Relaxed surfaces of Hg4ZnTe5 (R3m)

Miller indices refer to the conventional cell with roughly a = 4.7 Å, c = 56.9 Å. A slab's termination, or an adsorbate's site, needn't be the most stable one. Unless it was free, the lattice is the bulk crystal's, which may come from another functional.

A (0 1 -1 20) slab (20 Hg, 25 Te and 5 Zn atoms), relaxed in r2SCAN+rVV10 with the first 10 atoms held:
50
Lattice="4.5478 0 0 0 32.1987 0 0 0 23.6719" pbc="T T F"
Hg 2.274 3.165 11.711
Te 0 30.519 11.689
Te 0 4.822 11.777
Hg 2.274 9.66 11.789
Te 0 11.312 11.849
Hg 2.274 16.151 11.861
Te 0 17.802 11.919
Hg 2.274 22.639 11.928
Zn 2.274 29.024 11.852
Te 0 24.287 11.983
Te 0 11.454 6.944
Te 0 17.97 7.015
Te 0 24.443 7.067
Te 0 30.908 7.14
Te 0 4.429 7.186
Hg 2.274 10.1 7.758
Hg 2.274 16.622 7.837
Hg 2.274 23.112 7.899
Hg 2.274 29.544 7.918
Zn 2.274 3.345 7.969
Hg 0 6.273 9.282
Hg 0 12.785 9.395
Te 2.274 7.961 9.487
Hg 0 19.282 9.476
Hg 0 25.752 9.536
Zn 0 32.072 9.493
Te 2.274 1.317 9.575
Te 2.274 14.493 9.581
Te 2.274 20.991 9.663
Te 2.274 27.461 9.717
Te 2.274 27.358 13.915
Te 2.274 1.514 14.02
Te 2.274 7.922 14.027
Te 2.274 14.425 14.112
Zn 0 25.901 14.089
Hg 0 32.011 14.135
Hg 0 6.219 14.275
Te 2.274 21.048 14.278
Hg 0 12.744 14.371
Hg 0 19.334 14.369
Zn 2.274 23.258 15.642
Hg 2.274 3.562 15.849
Hg 2.274 9.981 15.844
Hg 2.274 29.394 15.788
Hg 2.274 16.533 15.882
Te 0 24.444 16.27
Te 0 30.706 16.625
Te 0 4.887 16.719
Te 0 11.294 16.74
Te 0 17.854 16.742

A (11-23) slab (20 Hg, 25 Te and 5 Zn atoms), relaxed in r2SCAN+rVV10 with the first 18 atoms held:
50
Lattice="7.8771 0 0 -1.3128 18.775 0 0 0 25.2055" pbc="T T F"
Hg 3.939 10.661 10.719
Te 1.313 11.666 10.842
Hg 1.313 14.456 11.182
Te 6.564 15.453 11.304
Hg 6.564 18.243 11.644
Te 5.251 0.464 11.766
Hg 5.251 3.25 12.106
Te 2.626 4.241 12.227
Zn 2.626 6.857 12.546
Te 0 7.584 12.635
Hg 0 10.386 12.976
Te 5.251 11.391 13.099
Hg 5.251 14.18 13.439
Te 2.626 15.178 13.561
Hg 2.626 17.968 13.902
Te 1.313 0.188 14.023
Hg 1.313 2.975 14.363
Te 6.564 3.966 14.484
Te 4.985 0.945 6.998
Te 2.41 4.807 7.408
Hg 7.364 0.784 8.086
Hg 4.729 3.525 8.092
Te -0.083 8.014 8.189
Te 5.029 11.776 8.325
Zn 2.24 7.023 8.741
Te 2.464 15.496 8.755
Hg -0.472 10.625 9.026
Hg 4.872 14.283 9.447
Hg 3.033 18.077 9.382
Te 1.609 0.732 9.63
Hg 1.442 3.605 9.766
Te 6.579 4.437 9.935
Zn 6.604 7.07 10.33
Te 3.984 7.824 10.475
Te 3.968 7.41 14.742
Zn 6.555 6.597 14.755
Te 1.333 11.5 15.241
Hg 3.816 10.231 15.339
Hg 6.043 17.493 15.601
Te 6.435 14.783 15.946
Hg 4.763 2.474 16.01
Hg 1.306 14.585 16.088
Zn 2.237 6.128 16.188
Te 3.674 18.562 16.48
Hg -0.246 9.813 16.656
Te 2.424 3.66 16.88
Te -0.046 7.066 16.992
Te 5.144 10.389 17.82
Hg 4.323 12.939 17.814
Te 2.841 15.069 18.26
